Relaxed point defects in Cd3Zn2TeSe4 (Imm2)

Each is one defect in a periodic cell, named by the atoms that it adds and removes. Nearby atoms may have rearranged, and its site needn't be the most stable one. Unless it was free, the lattice is the bulk crystal's, which may come from another functional.

Na in place of one Cd atom (Cd14NaSe20Te5Zn10, charge +1), loosely relaxed in r2SCAN+rVV10:
50
Lattice="-8.4308 0 -5.9294 -2.1077 10.7387 -2.9647 4.2154 0 -11.8589" pbc="T T T"
Cd -4.187 8.4 -17.767
Zn -4.171 4.462 -17.679
Se -2.088 4.558 -16.309
Te -2.553 0.019 -16.162
Se -2.089 8.271 -16.142
Se -6.242 8.366 -16.049
Na 1.402 10.728 -15.08
Cd -2.095 2.398 -14.828
Zn -6.287 6.338 -14.642
Zn -2.079 6.329 -14.604
Se -4.181 6.247 -13.293
Se 0.033 6.25 -13.303
Se 0.012 2.471 -13.204
Se -4.156 2.363 -13.116
Te -8.153 10.735 -12.938
Te -3.678 10.704 -12.935
Te -0.806 10.729 -12.888
Cd -0.1 0.004 -12.582
Cd -4.219 0.004 -12.026
Zn -4.191 4.366 -11.677
Zn 0.027 4.397 -11.657
Cd -8.42 8.233 -11.626
Cd -0.029 8.215 -11.562
Cd -4.141 8.197 -11.516
Se 2.149 4.493 -10.362
Se -2.071 4.423 -10.342
Se -6.271 4.497 -10.349
Se -6.291 8.405 -10.062
Se -2.065 8.346 -9.914
Zn -2.064 6.253 -8.674
Zn -6.301 6.358 -8.737
Cd -6.505 10.72 -8.748
Cd -2.004 10.717 -8.669
Cd -6.317 2.489 -8.645
Cd -2.048 2.479 -8.553
Cd 2.048 2.526 -8.62
Se -4.195 6.146 -7.433
Se 0.059 6.203 -7.385
Se -8.415 6.281 -7.441
Se -4.191 2.297 -7.081
Se -8.38 2.421 -7.071
Se 0.034 2.338 -6.952
Te -4.263 10.699 -7.032
Zn -4.2 4.35 -5.758
Cd -4.082 8.17 -5.79
Zn 0.036 4.421 -5.692
Se -2.097 4.473 -4.45
Se -2.077 8.316 -4.157
Cd -1.944 2.47 -2.794
Zn -2.083 6.317 -2.848

Na in place of one Cd atom (Cd29NaSe40Te10Zn20, charge -1), relaxed in r2SCAN+rVV10:
100
Lattice="2.1077 -10.7387 8.8942 8.4308 0 -11.8589 6.3231 10.7387 8.8942" pbc="T T T"
Se 8.417 -2.332 -7.177
Se 8.436 2.396 -7.17
Cd 8.439 0.028 -6.006
Zn 8.443 -4.307 -5.754
Se 10.545 -4.322 -4.407
Se 10.546 4.523 -4.424
Te 6.356 0.011 -4.156
Te 10.536 0.076 -4.168
Zn 10.537 -6.177 -2.799
Cd 6.348 -2.42 -2.776
Cd 6.338 2.442 -2.784
Cd 10.584 2.48 -2.76
Zn 10.551 6.373 -2.785
Cd 10.576 -2.296 -2.724
Se 8.426 -6.214 -1.442
Se 12.635 6.25 -1.446
Se 8.428 6.263 -1.449
Se 4.25 -2.365 -1.184
Se 8.445 -2.345 -1.176
Se 4.251 2.362 -1.175
Se 8.452 2.393 -1.201
Se 12.676 -2.34 -1.131
Se 12.664 2.355 -1.141
Cd 8.412 0.028 -0.02
Cd 8.408 -8.361 0.143
Cd 4.121 -0.003 0.056
Cd 12.698 0.009 0.096
Cd 12.605 8.41 0.126
Zn 4.215 -4.388 0.17
Zn 8.433 -4.388 0.185
Zn 12.661 -4.409 0.189
Zn 8.421 4.408 0.175
Zn 12.636 4.421 0.179
Se 6.33 -4.491 1.506
Se 10.544 -4.49 1.511
Se 6.319 4.521 1.5
Se 10.535 4.506 1.505
Se 14.751 4.579 1.497
Te 1.878 -0.02 1.615
Se 6.331 -8.369 1.794
Te 6.301 0.019 1.774
Te 10.515 0.007 1.799
Se 10.534 8.391 1.785
Te 14.769 0.03 1.947
Cd 6.289 -10.729 3.005
Cd 2.101 2.324 3.045
Zn 10.545 -6.354 3.125
Zn 6.332 -6.33 3.143
Cd 2.088 -2.375 3.051
Cd 6.321 -2.417 3.135
Cd 6.322 2.454 3.143
Zn 10.556 6.352 3.137
Cd 14.773 -2.504 3.214
Cd 10.548 -2.434 3.161
Cd 10.558 2.447 3.158
Cd 14.773 2.578 3.199
Zn 6.33 6.344 3.162
Se 4.234 -6.198 4.472
Se 8.443 -6.226 4.471
Se 4.221 6.209 4.483
Se 8.451 6.185 4.466
Se 12.658 6.252 4.473
Se 8.425 -2.37 4.728
Se 4.187 -2.349 4.679
Se 8.434 2.342 4.722
Se 4.187 2.353 4.687
Se 12.632 -2.332 4.762
Se 12.642 2.383 4.757
Cd 4.21 -0.004 5.879
Cd 8.442 -0.011 5.918
Cd 12.709 0.028 6.011
Zn 8.433 -4.384 6.114
Zn 4.202 -4.337 6.096
Zn 4.224 4.342 6.106
Zn 8.432 4.344 6.121
Zn 12.653 4.406 6.12
Cd 4.224 -8.216 6.173
Cd 8.438 8.21 6.159
Se 6.318 -4.496 7.433
Se 10.539 4.485 7.449
Se 6.323 4.328 7.451
Te 14.936 0.028 7.603
Se 2.119 -8.123 7.693
Te 6.312 -0.075 7.7
Te 10.537 0.01 7.737
Se 6.342 8.146 7.696
Zn 6.305 -6.346 9.07
Cd 6.333 -2.474 9.124
Cd 10.52 -2.422 9.112
Cd 6.346 2.304 9.142
Cd 10.534 2.44 9.123
Zn 6.319 6.19 9.054
Se 4.22 -6.225 10.41
Se 8.44 6.206 10.395
Se 8.429 -2.344 10.727
Se 8.444 2.333 10.738
Cd 8.441 -0.007 11.991
Zn 8.445 4.405 12.057
Te 10.56 0 13.784
Na 8.367 0.014 17.156

Na in place of one Cd atom (Cd29NaSe40Te10Zn20, atomic moments summing to 0.6 μB), relaxed in r2SCAN+rVV10:
100
Lattice="2.1077 -10.7387 8.8942 8.4308 0 -11.8589 6.3231 10.7387 8.8942" pbc="T T T"
Se 8.407 -2.325 -7.145
Se 8.422 2.385 -7.126
Cd 4.21 0.01 -5.868
Cd 8.507 0.021 -5.936
Zn 8.432 -4.329 -5.755
Se 10.538 -4.303 -4.421
Se 10.545 4.521 -4.426
Te 10.638 0.089 -4.163
Te 6.378 0.014 -4.136
Zn 10.52 -6.133 -2.808
Cd 6.313 -2.417 -2.769
Cd 6.29 2.448 -2.771
Zn 10.55 6.361 -2.783
Cd 10.545 -2.28 -2.718
Cd 10.546 2.487 -2.743
Se 8.429 6.266 -1.454
Se 12.642 6.253 -1.459
Se 8.426 -6.207 -1.436
Se 4.187 -2.377 -1.202
Se 8.409 -2.331 -1.171
Se 4.173 2.372 -1.194
Se 8.408 2.38 -1.194
Se 12.656 2.353 -1.155
Se 12.665 -2.328 -1.144
Cd 3.993 -0.005 -0.045
Cd 8.236 0.027 0.01
Cd 8.457 -8.378 0.113
Cd 12.602 0.015 0.099
Cd 12.657 8.432 0.086
Zn 4.213 -4.395 0.177
Zn 8.433 -4.372 0.189
Zn 12.656 -4.389 0.184
Zn 8.429 4.405 0.161
Zn 12.65 4.416 0.162
Se 6.328 -4.48 1.502
Se 10.545 -4.484 1.512
Se 6.32 4.505 1.482
Se 10.547 4.508 1.484
Se 14.76 4.572 1.478
Te 1.75 -0.015 1.696
Se 10.581 8.42 1.746
Se 6.366 -8.394 1.753
Te 6.094 0.015 1.791
Te 10.397 0.013 1.781
Te 14.708 0.019 1.931
Zn 6.358 -6.349 3.101
Zn 10.541 -6.338 3.139
Cd 2.061 -2.45 3.097
Cd 10.557 -2.419 3.15
Cd 2.063 2.413 3.093
Cd 10.559 2.454 3.138
Zn 6.343 6.34 3.124
Zn 10.59 6.367 3.094
Cd 14.796 -2.533 3.174
Cd 6.334 -2.43 3.164
Cd 6.327 2.462 3.151
Cd 14.788 2.565 3.168
Se 4.237 -6.173 4.42
Se 4.232 6.191 4.45
Se 8.467 6.163 4.414
Se 8.433 -6.227 4.474
Se 12.652 6.259 4.475
Se 8.447 -2.359 4.734
Se 12.665 -2.357 4.73
Se 4.181 -2.335 4.679
Se 4.181 2.344 4.677
Se 8.447 2.327 4.715
Se 12.66 2.409 4.728
Cd 12.942 0.028 5.835
Cd 4.332 0.004 5.898
Cd 8.662 -0.009 5.941
Cd 4.154 -8.146 6.128
Zn 8.43 -4.383 6.111
Zn 4.203 -4.336 6.088
Zn 4.218 4.342 6.089
Zn 8.443 4.34 6.1
Zn 12.658 4.42 6.127
Cd 8.391 8.152 6.111
Se 6.312 -4.496 7.428
Se 6.325 4.314 7.423
Se 10.538 4.487 7.442
Te 15.231 0.03 7.491
Se 2.089 -8.112 7.718
Te 6.47 -0.076 7.67
Te 10.826 0.014 7.695
Se 6.326 8.128 7.704
Zn 6.31 6.151 9.034
Zn 6.297 -6.343 9.074
Cd 6.328 -2.463 9.118
Cd 10.541 -2.404 9.094
Cd 6.332 2.29 9.125
Cd 10.539 2.429 9.106
Se 4.204 -6.205 10.398
Se 8.429 6.197 10.378
Se 8.45 -2.338 10.7
Se 8.451 2.304 10.711
Cd 8.412 -0.02 12.007
Zn 8.437 4.377 12.021
Te 10.55 0.003 13.792
Na 8.821 0.011 16.723
